Relaxed structures: Cmce Ga(100) on Pnma GeSe(100)

1 cell of Ga(100) on 2 of GeSe(100), with [001] along [001]; the film is strained by +2.0% and +0.1% in the plane and −1.8% along its normal. The learned potential PET-MAD placed the film on the substrate, for up to three pairs of terminations. DFT then relaxed up to 6 Å on each side of the interface, with the rest of the substrate held and the rest of the film rigid, and the same atoms of each slab alone.

The strained slab of Cmce Ga(100) alone (Ga24), relaxed in r2SCAN+rVV10:
24
Lattice="0 4.5711 0 -7.5709 0 0 0 0 25.6" pbc="T T F"
Ga -6.008 0.083 7.307
Ga -2.22 1.884 7.31
Ga -7.281 2.369 7.308
Ga -3.499 4.168 7.31
Ga -2.124 0.315 9.559
Ga -5.906 1.64 9.555
Ga -3.591 2.602 9.562
Ga -7.378 3.926 9.559
Ga -5.934 0.183 11.737
Ga -2.148 1.77 11.734
Ga -7.345 2.466 11.733
Ga -3.561 4.052 11.745
Ga -2.139 0.201 13.882
Ga -5.933 1.762 13.879
Ga -3.556 2.467 13.886
Ga -7.346 4.03 13.887
Ga -5.903 0.292 16.069
Ga -2.119 1.66 16.079
Ga -7.368 2.573 16.08
Ga -3.583 3.943 16.073
Ga -2.227 0.079 18.315
Ga -6.004 1.884 18.307
Ga -3.477 2.363 18.316
Ga -7.269 4.17 18.309
